Relaxed structures from a DFT study of H at the (11-21)[1-100] symmetric tilt grain boundary in hcp Ru

They can include metastable forms and reference structures, such as a clean host or a free molecule. Learned potentials proposed many of the starting structures, and made any amorphous part.

A periodic cell (HRu160), relaxed in r2SCAN with the first 28 atoms held:
161
Lattice="9.3673 0 0 -4.6836 8.9433 0 0 0 25.8807" pbc="T T T"
Ru 2.342 2.517 0
Ru 7.025 2.517 0
Ru 0 6.989 0
Ru 4.684 6.989 0
Ru 1.033 0.376 0.723
Ru 5.717 0.376 0.723
Ru -1.309 4.848 0.723
Ru 3.375 4.848 0.723
Ru 0.158 2.822 1.337
Ru 4.842 2.822 1.337
Ru -2.184 7.294 1.337
Ru 2.5 7.294 1.337
Ru 3.35 0.806 1.944
Ru 8.034 0.806 1.944
Ru 1.008 5.278 1.944
Ru 5.692 5.278 1.944
Ru 1.333 0.806 23.937
Ru 6.017 0.806 23.937
Ru -1.008 5.278 23.937
Ru 3.675 5.278 23.937
Ru -0.158 2.822 24.543
Ru 4.526 2.822 24.543
Ru -2.5 7.294 24.543
Ru 2.184 7.294 24.543
Ru 3.65 0.376 25.157
Ru 8.334 0.376 25.157
Ru 1.309 4.848 25.157
Ru 5.992 4.848 25.157
Ru 2.497 3.224 2.606
Ru 7.18 3.224 2.606
Ru 0.155 7.696 2.606
Ru 4.838 7.695 2.605
Ru 0.972 1.196 3.247
Ru 5.656 1.196 3.246
Ru -1.37 5.667 3.247
Ru 3.314 5.667 3.247
Ru 0.189 3.648 3.884
Ru 4.872 3.648 3.884
Ru -2.153 8.12 3.884
Ru 2.531 8.119 3.884
Ru 3.31 1.615 4.535
Ru 7.994 1.615 4.536
Ru 0.968 6.087 4.537
Ru 5.651 6.087 4.536
Ru 2.528 4.056 5.186
Ru 7.211 4.056 5.186
Ru 0.187 8.527 5.186
Ru 4.869 8.528 5.185
Ru 0.971 2.023 5.829
Ru 5.655 2.024 5.83
Ru -1.37 6.494 5.829
Ru 3.314 6.496 5.83
Ru 0.183 4.461 6.469
Ru 4.867 4.462 6.467
Ru -2.158 8.931 6.461
Ru 2.526 8.933 6.466
Ru 3.314 2.424 7.103
Ru 7.998 2.425 7.102
Ru 0.972 6.896 7.104
Ru 5.656 6.898 7.103
Ru 4.873 0.391 7.746
Ru -2.154 4.863 7.746
Ru 2.53 4.864 7.745
Ru 0.189 0.394 7.751
Ru 0.97 2.836 8.397
Ru 5.652 2.834 8.396
Ru -1.37 7.302 8.393
Ru 3.311 7.304 8.398
Ru 2.533 0.798 9.041
Ru 7.221 0.803 9.044
Ru 4.874 5.275 9.049
Ru 0.191 5.271 9.054
Ru -1.366 3.251 9.687
Ru 3.317 3.254 9.682
Ru -3.709 7.723 9.694
Ru 0.974 7.721 9.694
Ru 0.158 1.223 10.322
Ru 4.838 1.222 10.323
Ru -2.181 5.7 10.322
Ru 2.504 5.7 10.328
Ru 1.003 3.651 10.983
Ru 5.69 3.653 10.987
Ru -1.326 8.096 10.986
Ru 3.353 8.12 10.988
Ru 2.564 1.578 11.558
Ru 7.175 1.633 11.586
Ru 0.162 6.086 11.623
Ru 4.835 6.097 11.613
Ru -1.33 4.08 12.211
Ru 3.387 4.082 12.219
Ru 1.035 8.547 12.218
Ru -3.663 8.553 12.222
H 1.656 2.684 12.701
Ru 4.711 1.949 12.936
Ru -2.327 6.427 12.925
Ru 2.376 6.422 12.919
Ru -0.092 1.942 12.987
Ru -1.052 8.584 13.648
Ru 5.976 4.111 13.657
Ru 1.277 4.162 13.691
Ru 3.63 8.564 13.667
Ru 2.176 1.653 14.29
Ru 6.88 1.667 14.278
Ru 4.52 6.134 14.295
Ru -0.185 6.159 14.302
Ru -1.016 3.687 14.898
Ru 3.672 3.681 14.894
Ru -3.353 8.149 14.887
Ru 1.327 8.156 14.886
Ru -0.159 1.257 15.552
Ru 4.513 1.258 15.551
Ru -2.501 5.731 15.553
Ru 2.186 5.736 15.561
Ru 1.363 3.295 16.197
Ru 6.044 3.284 16.187
Ru -0.984 7.763 16.198
Ru 3.706 7.76 16.198
Ru 2.144 0.835 16.825
Ru 6.828 0.832 16.83
Ru -0.196 5.309 16.834
Ru 4.488 5.303 16.832
Ru -0.972 2.86 17.483
Ru 3.71 2.861 17.484
Ru -3.315 7.335 17.484
Ru 1.369 7.336 17.485
Ru -0.191 0.417 18.14
Ru 4.493 0.42 18.134
Ru -2.533 4.888 18.132
Ru 2.151 4.891 18.134
Ru 1.367 2.449 18.779
Ru 6.051 2.449 18.777
Ru -0.975 6.922 18.779
Ru 3.709 6.92 18.779
Ru 2.156 0.009 19.415
Ru 6.84 0.01 19.414
Ru -0.186 4.48 19.416
Ru 4.498 4.479 19.414
Ru -3.316 6.514 20.049
Ru 1.367 6.515 20.05
Ru -0.975 2.044 20.051
Ru 3.708 2.043 20.05
Ru 2.153 4.073 20.695
Ru 6.837 4.073 20.694
Ru -0.188 8.545 20.695
Ru 4.495 8.544 20.695
Ru 1.372 1.63 21.344
Ru 6.056 1.63 21.344
Ru -0.969 6.101 21.344
Ru 3.714 6.101 21.344
Ru -0.191 3.658 21.996
Ru 4.492 3.658 21.996
Ru -2.533 8.129 21.996
Ru 2.15 8.129 21.996
Ru 3.71 1.204 22.634
Ru 8.393 1.204 22.635
Ru 1.368 5.676 22.635
Ru 6.052 5.676 22.634
Ru 2.183 3.229 23.275
Ru 6.867 3.229 23.275
Ru -0.159 7.7 23.275
Ru 4.525 7.701 23.275

A periodic cell (HRu159), relaxed in r2SCAN with the first 28 atoms held:
160
Lattice="9.3673 0 0 -4.6836 8.9433 0 0 0 25.8807" pbc="T T T"
Ru 2.342 2.517 0
Ru 7.025 2.517 0
Ru 0 6.989 0
Ru 4.684 6.989 0
Ru 1.033 0.376 0.723
Ru 5.717 0.376 0.723
Ru -1.309 4.848 0.723
Ru 3.375 4.848 0.723
Ru 0.158 2.822 1.337
Ru 4.842 2.822 1.337
Ru -2.184 7.294 1.337
Ru 2.5 7.294 1.337
Ru 3.35 0.806 1.944
Ru 8.034 0.806 1.944
Ru 1.008 5.278 1.944
Ru 5.692 5.278 1.944
Ru 1.333 0.806 23.937
Ru 6.017 0.806 23.937
Ru -1.008 5.278 23.937
Ru 3.675 5.278 23.937
Ru -0.158 2.822 24.543
Ru 4.526 2.822 24.543
Ru -2.5 7.294 24.543
Ru 2.184 7.294 24.543
Ru 3.65 0.376 25.157
Ru 8.334 0.376 25.157
Ru 1.309 4.848 25.157
Ru 5.992 4.848 25.157
Ru 2.493 3.224 2.61
Ru 7.176 3.224 2.611
Ru 0.151 7.695 2.61
Ru 4.835 7.696 2.609
Ru 0.965 1.197 3.253
Ru 5.648 1.197 3.255
Ru -1.377 5.666 3.252
Ru 3.308 5.667 3.251
Ru 0.181 3.647 3.89
Ru 4.865 3.649 3.888
Ru -2.16 8.121 3.888
Ru 2.522 8.121 3.888
Ru 3.3 1.614 4.545
Ru 7.984 1.616 4.542
Ru 0.956 6.088 4.544
Ru 5.642 6.089 4.542
Ru 2.514 4.058 5.192
Ru 7.201 4.053 5.195
Ru 0.174 8.526 5.195
Ru 4.857 8.53 5.194
Ru 0.955 2.024 5.839
Ru 5.638 2.023 5.837
Ru -1.385 6.496 5.84
Ru 3.298 6.499 5.839
Ru 0.168 4.464 6.476
Ru 4.85 4.46 6.472
Ru -2.174 8.934 6.476
Ru 2.511 8.939 6.479
Ru 3.297 2.427 7.111
Ru 7.978 2.433 7.144
Ru 0.955 6.894 7.117
Ru 5.638 6.898 7.11
Ru 0.171 0.393 7.759
Ru 4.852 0.382 7.762
Ru -2.179 4.869 7.756
Ru 2.512 4.868 7.759
Ru 0.952 2.839 8.403
Ru 5.627 2.834 8.401
Ru -1.395 7.301 8.416
Ru 3.287 7.306 8.412
Ru 4.846 5.285 9.046
Ru 2.514 0.803 9.068
Ru 7.184 0.803 9.061
Ru 0.16 5.26 9.066
Ru -1.389 3.246 9.693
Ru 3.295 3.258 9.722
Ru -3.726 7.735 9.697
Ru 0.942 7.696 9.72
Ru 0.146 1.237 10.332
Ru 4.818 1.215 10.322
Ru 2.487 5.706 10.342
Ru -2.192 5.693 10.357
Ru 5.638 3.628 10.954
Ru 0.964 3.655 10.997
Ru -1.352 8.096 11.018
Ru 3.335 8.133 11.005
Ru 2.491 1.636 11.623
Ru 0.112 6.049 11.645
Ru 4.816 6.12 11.607
Ru 7.175 1.663 11.672
H -2.425 4.746 12.056
Ru 3.353 4.091 12.222
Ru -3.676 8.588 12.225
Ru 1.011 8.555 12.199
Ru 4.713 1.946 12.909
Ru -0.047 2.019 12.898
Ru -2.313 6.444 12.915
Ru 2.343 6.431 12.941
Ru 6.069 4.068 13.573
Ru 1.315 4.11 13.665
Ru -1.021 8.585 13.668
Ru 3.652 8.571 13.666
Ru 2.175 1.66 14.276
Ru 6.904 1.687 14.29
Ru -0.134 6.145 14.266
Ru 4.55 6.119 14.261
Ru -0.973 3.692 14.881
Ru 3.722 3.675 14.851
Ru -3.339 8.142 14.876
Ru 1.346 8.159 14.887
Ru -0.137 1.259 15.533
Ru 4.535 1.258 15.541
Ru -2.483 5.717 15.524
Ru 2.206 5.723 15.543
Ru 1.399 3.28 16.185
Ru 6.069 3.283 16.174
Ru -0.963 7.755 16.182
Ru 3.729 7.753 16.179
Ru 2.168 0.83 16.822
Ru 6.848 0.829 16.825
Ru -0.167 5.309 16.822
Ru 4.514 5.299 16.813
Ru -0.95 2.87 17.447
Ru 3.733 2.862 17.471
Ru -3.297 7.328 17.469
Ru 1.389 7.329 17.472
Ru -0.175 0.419 18.12
Ru 4.511 0.415 18.122
Ru -2.514 4.89 18.117
Ru 2.172 4.888 18.126
Ru 1.386 2.448 18.767
Ru 6.07 2.449 18.764
Ru -0.959 6.92 18.77
Ru 3.726 6.919 18.768
Ru 2.169 0.005 19.405
Ru 6.853 0.008 19.406
Ru -0.173 4.476 19.403
Ru 4.514 4.479 19.406
Ru -0.961 2.041 20.043
Ru 3.722 2.042 20.04
Ru -3.302 6.513 20.04
Ru 1.379 6.514 20.042
Ru 2.164 4.072 20.688
Ru 6.848 4.071 20.686
Ru -0.178 8.543 20.689
Ru 4.506 8.542 20.686
Ru 1.381 1.629 21.334
Ru 6.065 1.629 21.336
Ru -0.961 6.099 21.338
Ru 3.723 6.1 21.337
Ru -0.183 3.658 21.991
Ru 4.499 3.656 21.99
Ru -2.527 8.129 21.991
Ru 2.157 8.129 21.992
Ru 3.716 1.204 22.63
Ru 8.4 1.204 22.627
Ru 1.375 5.675 22.63
Ru 6.058 5.675 22.629
Ru 2.187 3.228 23.271
Ru 6.871 3.228 23.271
Ru -0.155 7.699 23.272
Ru 4.529 7.699 23.271

A periodic cell (HRu160), relaxed in r2SCAN with the first 28 atoms held:
161
Lattice="9.3673 0 0 -4.6836 8.9433 0 0 0 25.8807" pbc="T T T"
Ru 2.342 2.517 0
Ru 7.025 2.517 0
Ru 0 6.989 0
Ru 4.684 6.989 0
Ru 1.033 0.376 0.723
Ru 5.717 0.376 0.723
Ru -1.309 4.848 0.723
Ru 3.375 4.848 0.723
Ru 0.158 2.822 1.337
Ru 4.842 2.822 1.337
Ru -2.184 7.294 1.337
Ru 2.5 7.294 1.337
Ru 3.35 0.806 1.944
Ru 8.034 0.806 1.944
Ru 1.008 5.278 1.944
Ru 5.692 5.278 1.944
Ru 1.333 0.806 23.937
Ru 6.017 0.806 23.937
Ru -1.008 5.278 23.937
Ru 3.675 5.278 23.937
Ru -0.158 2.822 24.543
Ru 4.526 2.822 24.543
Ru -2.5 7.294 24.543
Ru 2.184 7.294 24.543
Ru 3.65 0.376 25.157
Ru 8.334 0.376 25.157
Ru 1.309 4.848 25.157
Ru 5.992 4.848 25.157
Ru 2.497 3.23 2.605
Ru 7.181 3.229 2.605
Ru 0.155 7.701 2.605
Ru 4.839 7.701 2.605
Ru 0.971 1.204 3.247
Ru 5.655 1.204 3.246
Ru -1.371 5.675 3.246
Ru 3.313 5.675 3.246
Ru 0.189 3.659 3.884
Ru 4.873 3.659 3.883
Ru -2.153 8.131 3.884
Ru 2.531 8.131 3.884
Ru 3.309 1.629 4.536
Ru 7.993 1.629 4.536
Ru 0.967 6.101 4.536
Ru 5.651 6.101 4.536
Ru 2.528 4.072 5.186
Ru 7.211 4.074 5.186
Ru 0.186 8.544 5.186
Ru 4.87 8.544 5.187
Ru 0.971 2.042 5.831
Ru 5.655 2.043 5.83
Ru -1.37 6.514 5.83
Ru 3.313 6.514 5.829
Ru 2.525 0.009 6.466
Ru 7.209 0.01 6.464
Ru 0.183 4.482 6.465
Ru 4.866 4.483 6.466
Ru 3.314 2.448 7.101
Ru 7.997 2.449 7.101
Ru 0.972 6.92 7.101
Ru 5.655 6.92 7.103
Ru 0.188 0.417 7.749
Ru 4.872 0.42 7.747
Ru -2.154 4.892 7.747
Ru 2.53 4.889 7.741
Ru 0.969 2.863 8.397
Ru 5.652 2.865 8.395
Ru -1.372 7.333 8.396
Ru 3.31 7.333 8.397
Ru 2.533 0.833 9.048
Ru 7.217 0.838 9.046
Ru 4.876 5.305 9.05
Ru 0.193 5.308 9.055
Ru -1.361 3.291 9.684
Ru 3.315 3.288 9.684
Ru -3.706 7.755 9.693
Ru 0.975 7.766 9.684
Ru 0.156 1.26 10.327
Ru 4.836 1.266 10.318
Ru -2.176 5.731 10.329
Ru 2.497 5.73 10.328
Ru 1.007 3.678 10.993
Ru 5.694 3.685 10.995
Ru -1.334 8.152 10.987
Ru 3.353 8.158 10.983
Ru 2.499 1.662 11.587
Ru 7.204 1.688 11.581
Ru 0.159 6.125 11.59
Ru 4.823 6.139 11.603
Ru -1.297 4.113 12.231
Ru 3.388 4.093 12.212
Ru -3.642 8.582 12.222
Ru 1.058 8.633 12.187
Ru -2.374 6.421 12.944
Ru 2.428 6.415 12.893
Ru -0.017 1.956 12.952
Ru 4.649 1.952 12.958
H 0.68 7.158 13.179
Ru 1.316 4.082 13.659
Ru 5.986 4.077 13.662
Ru -1.05 8.555 13.66
Ru 3.666 8.553 13.669
Ru 2.184 1.627 14.269
Ru 6.857 1.616 14.259
Ru -0.228 6.05 14.322
Ru 4.528 6.105 14.293
Ru -1.019 3.625 14.895
Ru 3.669 3.65 14.893
Ru -3.352 8.125 14.894
Ru 1.334 8.123 14.898
Ru -0.163 1.228 15.558
Ru 4.519 1.228 15.551
Ru -2.5 5.694 15.557
Ru 2.18 5.695 15.558
Ru 1.364 3.253 16.187
Ru 6.048 3.252 16.188
Ru -0.978 7.727 16.199
Ru 3.704 7.725 16.194
Ru 2.147 0.803 16.831
Ru 6.83 0.8 16.826
Ru -0.195 5.269 16.839
Ru 4.484 5.274 16.835
Ru -0.975 2.831 17.487
Ru 3.711 2.833 17.482
Ru -3.314 7.306 17.484
Ru 1.369 7.308 17.483
Ru -0.19 0.392 18.134
Ru 4.494 0.393 18.136
Ru -2.533 4.863 18.135
Ru 2.151 4.866 18.13
Ru 1.367 2.428 18.777
Ru 6.051 2.426 18.776
Ru -0.975 6.897 18.777
Ru 3.709 6.898 18.778
Ru -0.187 4.459 19.418
Ru 4.497 4.46 19.414
Ru -2.528 8.932 19.412
Ru 2.156 8.932 19.411
Ru 3.709 2.026 20.05
Ru -3.316 6.497 20.05
Ru -0.975 2.024 20.051
Ru 1.368 6.496 20.051
Ru 2.153 4.057 20.695
Ru 6.836 4.056 20.695
Ru -0.189 8.528 20.694
Ru 4.495 8.528 20.694
Ru 1.372 1.616 21.343
Ru 6.056 1.616 21.344
Ru -0.97 6.088 21.345
Ru 3.714 6.087 21.344
Ru -0.191 3.648 21.996
Ru 4.493 3.648 21.996
Ru -2.533 8.119 21.996
Ru 2.151 8.119 21.996
Ru 3.71 1.196 22.634
Ru 8.393 1.196 22.634
Ru 1.368 5.668 22.634
Ru 6.051 5.668 22.634
Ru 2.184 3.223 23.275
Ru 6.868 3.223 23.275
Ru -0.158 7.695 23.274
Ru 4.526 7.695 23.274

A periodic cell (HRu160), relaxed in r2SCAN with the first 28 atoms held:
161
Lattice="9.3673 0 0 -4.6836 8.9433 0 0 0 25.8807" pbc="T T T"
Ru 2.342 2.517 0
Ru 7.025 2.517 0
Ru 0 6.989 0
Ru 4.684 6.989 0
Ru 1.033 0.376 0.723
Ru 5.717 0.376 0.723
Ru -1.309 4.848 0.723
Ru 3.375 4.848 0.723
Ru 0.158 2.822 1.337
Ru 4.842 2.822 1.337
Ru -2.184 7.294 1.337
Ru 2.5 7.294 1.337
Ru 3.35 0.806 1.944
Ru 8.034 0.806 1.944
Ru 1.008 5.278 1.944
Ru 5.692 5.278 1.944
Ru 1.333 0.806 23.937
Ru 6.017 0.806 23.937
Ru -1.008 5.278 23.937
Ru 3.675 5.278 23.937
Ru -0.158 2.822 24.543
Ru 4.526 2.822 24.543
Ru -2.5 7.294 24.543
Ru 2.184 7.294 24.543
Ru 3.65 0.376 25.157
Ru 8.334 0.376 25.157
Ru 1.309 4.848 25.157
Ru 5.992 4.848 25.157
Ru 2.495 3.226 2.605
Ru 7.178 3.226 2.605
Ru 0.153 7.697 2.605
Ru 4.836 7.697 2.605
Ru 0.969 1.198 3.246
Ru 5.652 1.198 3.246
Ru -1.373 5.67 3.246
Ru 3.31 5.67 3.246
Ru 0.185 3.651 3.883
Ru 4.869 3.651 3.883
Ru -2.157 8.123 3.883
Ru 2.526 8.123 3.882
Ru 3.304 1.62 4.535
Ru 7.988 1.62 4.536
Ru 0.962 6.092 4.536
Ru 5.646 6.091 4.535
Ru 2.521 4.062 5.185
Ru 7.205 4.061 5.186
Ru 0.179 8.533 5.185
Ru 4.862 8.533 5.184
Ru 0.963 2.03 5.83
Ru 5.647 2.029 5.83
Ru -1.378 6.501 5.83
Ru 3.305 6.501 5.829
Ru 0.174 4.468 6.466
Ru 4.858 4.468 6.464
Ru -2.167 8.939 6.462
Ru 2.517 8.94 6.465
Ru 3.305 2.433 7.101
Ru 7.989 2.432 7.102
Ru 0.962 6.905 7.102
Ru 5.646 6.904 7.098
Ru 0.177 0.4 7.746
Ru 4.86 0.401 7.747
Ru -2.164 4.872 7.746
Ru 2.519 4.874 7.744
Ru 0.958 2.845 8.394
Ru 5.642 2.843 8.395
Ru -1.387 7.316 8.399
Ru 3.297 7.313 8.394
Ru 2.523 0.816 9.043
Ru 7.202 0.812 9.046
Ru 0.177 5.284 9.049
Ru 4.865 5.283 9.046
Ru -1.38 3.261 9.689
Ru 3.308 3.268 9.679
Ru -3.722 7.729 9.681
Ru 0.956 7.734 9.689
Ru 0.146 1.239 10.323
Ru 4.832 1.237 10.327
Ru -2.192 5.707 10.33
Ru 2.49 5.707 10.327
Ru 0.994 3.667 10.987
Ru 5.687 3.654 10.989
Ru -1.342 8.124 10.981
Ru 3.336 8.122 10.98
Ru 7.175 1.638 11.602
Ru 2.482 1.664 11.566
Ru 0.145 6.111 11.61
Ru 4.826 6.095 11.596
Ru -1.319 4.082 12.213
Ru 3.362 4.077 12.215
Ru -3.735 8.513 12.172
Ru 1.03 8.555 12.205
Ru -0.006 1.951 12.939
Ru 4.697 1.95 12.935
Ru -2.338 6.415 12.937
Ru 2.344 6.419 12.937
H 2.319 0.481 12.958
Ru 1.312 4.089 13.665
Ru 5.994 4.093 13.666
Ru -0.958 8.526 13.706
Ru 3.644 8.565 13.672
Ru 2.2 1.681 14.322
Ru 6.872 1.651 14.283
Ru -0.147 6.109 14.289
Ru 4.534 6.124 14.275
Ru -1.006 3.665 14.891
Ru 3.688 3.68 14.894
Ru -3.344 8.135 14.899
Ru 1.345 8.134 14.899
Ru -2.492 5.716 15.55
Ru -0.149 1.246 15.553
Ru 4.537 1.248 15.557
Ru 2.194 5.716 15.553
Ru 1.372 3.281 16.205
Ru 6.061 3.273 16.193
Ru -0.965 7.741 16.201
Ru 3.724 7.745 16.193
Ru 2.157 0.825 16.838
Ru 6.846 0.82 16.834
Ru -0.185 5.292 16.834
Ru 4.503 5.293 16.832
Ru -0.961 2.852 17.485
Ru 3.723 2.853 17.486
Ru -3.299 7.324 17.48
Ru 1.383 7.321 17.485
Ru -0.178 0.409 18.135
Ru 4.505 0.408 18.136
Ru -2.521 4.88 18.135
Ru 2.163 4.882 18.138
Ru 1.377 2.441 18.78
Ru 6.06 2.44 18.779
Ru -0.964 6.912 18.783
Ru 3.72 6.914 18.779
Ru 2.165 0 19.418
Ru 6.848 0.001 19.415
Ru -0.177 4.473 19.416
Ru 4.507 4.473 19.415
Ru -0.966 2.036 20.051
Ru 3.717 2.036 20.051
Ru -3.308 6.508 20.051
Ru 1.376 6.508 20.052
Ru 2.16 4.067 20.696
Ru 6.844 4.067 20.695
Ru -0.181 8.538 20.696
Ru 4.502 8.538 20.696
Ru 1.378 1.624 21.345
Ru 6.061 1.624 21.344
Ru -0.964 6.096 21.345
Ru 3.72 6.097 21.344
Ru -0.187 3.654 21.997
Ru 4.497 3.654 21.997
Ru -2.529 8.126 21.997
Ru 2.156 8.126 21.997
Ru 3.713 1.201 22.635
Ru 8.397 1.202 22.634
Ru 1.372 5.673 22.635
Ru 6.055 5.673 22.635
Ru 2.186 3.227 23.276
Ru 6.87 3.227 23.276
Ru -0.155 7.698 23.276
Ru 4.528 7.698 23.275

A periodic cell (HRu160), relaxed in r2SCAN with the first 28 atoms held:
161
Lattice="9.3673 0 0 -4.6836 8.9433 0 0 0 25.8807" pbc="T T T"
Ru 2.342 2.517 0
Ru 7.025 2.517 0
Ru 0 6.989 0
Ru 4.684 6.989 0
Ru 1.033 0.376 0.723
Ru 5.717 0.376 0.723
Ru -1.309 4.848 0.723
Ru 3.375 4.848 0.723
Ru 0.158 2.822 1.337
Ru 4.842 2.822 1.337
Ru -2.184 7.294 1.337
Ru 2.5 7.294 1.337
Ru 3.35 0.806 1.944
Ru 8.034 0.806 1.944
Ru 1.008 5.278 1.944
Ru 5.692 5.278 1.944
Ru 1.333 0.806 23.937
Ru 6.017 0.806 23.937
Ru -1.008 5.278 23.937
Ru 3.675 5.278 23.937
Ru -0.158 2.822 24.543
Ru 4.526 2.822 24.543
Ru -2.5 7.294 24.543
Ru 2.184 7.294 24.543
Ru 3.65 0.376 25.157
Ru 8.334 0.376 25.157
Ru 1.309 4.848 25.157
Ru 5.992 4.848 25.157
Ru 2.496 3.232 2.604
Ru 7.179 3.231 2.604
Ru 0.154 7.703 2.605
Ru 4.837 7.703 2.604
Ru 0.969 1.207 3.246
Ru 5.652 1.207 3.246
Ru -1.373 5.678 3.246
Ru 3.31 5.678 3.246
Ru 0.186 3.662 3.883
Ru 4.87 3.662 3.884
Ru -2.156 8.134 3.883
Ru 2.528 8.134 3.883
Ru 3.305 1.634 4.535
Ru 7.989 1.634 4.536
Ru 0.963 6.106 4.535
Ru 5.647 6.106 4.535
Ru 2.522 4.079 5.185
Ru 7.206 4.078 5.186
Ru 0.18 8.55 5.185
Ru 4.864 8.551 5.185
Ru 0.965 2.049 5.83
Ru 5.648 2.048 5.83
Ru -1.377 6.521 5.829
Ru 3.307 6.521 5.829
Ru 2.518 0.018 6.463
Ru 7.202 0.018 6.464
Ru 0.176 4.491 6.464
Ru 4.86 4.49 6.463
Ru 3.306 2.458 7.099
Ru 7.99 2.455 7.102
Ru 0.964 6.931 7.101
Ru 5.648 6.928 7.098
Ru 0.18 0.427 7.747
Ru 4.861 0.427 7.748
Ru -2.162 4.899 7.746
Ru 2.521 4.902 7.743
Ru 0.959 2.875 8.395
Ru 5.644 2.873 8.397
Ru -1.387 7.345 8.398
Ru 3.3 7.342 8.396
Ru 7.203 0.844 9.048
Ru 2.526 0.852 9.043
Ru 0.178 5.319 9.046
Ru 4.869 5.317 9.047
Ru -1.375 3.299 9.686
Ru 3.316 3.31 9.673
Ru -3.715 7.77 9.684
Ru 0.964 7.772 9.689
Ru 0.14 1.273 10.327
Ru 4.832 1.274 10.329
Ru -2.195 5.736 10.331
Ru 2.485 5.743 10.33
Ru 0.984 3.714 10.983
Ru 5.686 3.688 10.992
Ru -1.331 8.144 10.974
Ru 3.338 8.16 10.986
Ru 2.464 1.745 11.554
Ru 7.181 1.68 11.589
Ru 0.154 6.149 11.6
Ru 4.831 6.143 11.582
Ru -1.303 4.118 12.223
Ru 3.386 4.117 12.225
Ru -3.723 8.565 12.199
Ru 1.051 8.588 12.219
H 2.717 0.174 12.386
Ru -0.03 1.95 12.956
Ru 4.654 1.949 12.96
Ru -2.383 6.415 12.966
Ru 2.319 6.419 12.957
Ru 1.326 4.058 13.665
Ru 5.999 4.059 13.666
Ru -0.95 8.494 13.736
Ru 3.656 8.538 13.682
Ru 2.19 1.608 14.271
Ru 6.864 1.612 14.271
Ru -0.149 6.064 14.277
Ru 4.534 6.084 14.266
Ru -1.009 3.632 14.892
Ru 3.676 3.636 14.891
Ru -3.347 8.107 14.901
Ru 1.342 8.099 14.907
Ru -0.158 1.213 15.554
Ru 4.528 1.217 15.563
Ru -2.498 5.685 15.551
Ru 2.186 5.684 15.555
Ru 1.378 3.232 16.183
Ru 6.061 3.24 16.191
Ru -0.962 7.704 16.206
Ru 3.724 7.709 16.194
Ru 2.158 0.791 16.835
Ru 6.843 0.791 16.834
Ru -0.183 5.256 16.835
Ru 4.5 5.261 16.831
Ru -0.964 2.822 17.485
Ru 3.719 2.824 17.487
Ru -3.303 7.294 17.484
Ru 1.381 7.292 17.488
Ru -0.18 0.382 18.135
Ru 4.504 0.382 18.138
Ru -2.522 4.854 18.136
Ru 2.16 4.854 18.133
Ru 1.375 2.417 18.776
Ru 6.059 2.418 18.777
Ru -0.966 6.887 18.784
Ru 3.718 6.888 18.778
Ru -0.178 4.45 19.415
Ru 4.505 4.452 19.413
Ru -2.52 8.923 19.415
Ru 2.163 8.923 19.414
Ru -0.967 2.017 20.05
Ru 3.716 2.018 20.051
Ru -3.309 6.489 20.051
Ru 1.375 6.488 20.052
Ru 2.159 4.05 20.695
Ru 6.843 4.05 20.695
Ru -0.182 8.521 20.697
Ru 4.501 8.521 20.696
Ru 1.377 1.61 21.344
Ru 6.06 1.611 21.344
Ru -0.965 6.082 21.345
Ru 3.719 6.082 21.345
Ru -0.187 3.642 21.997
Ru 4.497 3.643 21.997
Ru -2.529 8.115 21.997
Ru 2.155 8.114 21.997
Ru 3.712 1.193 22.634
Ru 8.396 1.193 22.634
Ru 1.371 5.664 22.634
Ru 6.054 5.664 22.635
Ru 2.186 3.221 23.275
Ru 6.87 3.221 23.275
Ru -0.155 7.693 23.275
Ru 4.528 7.693 23.275
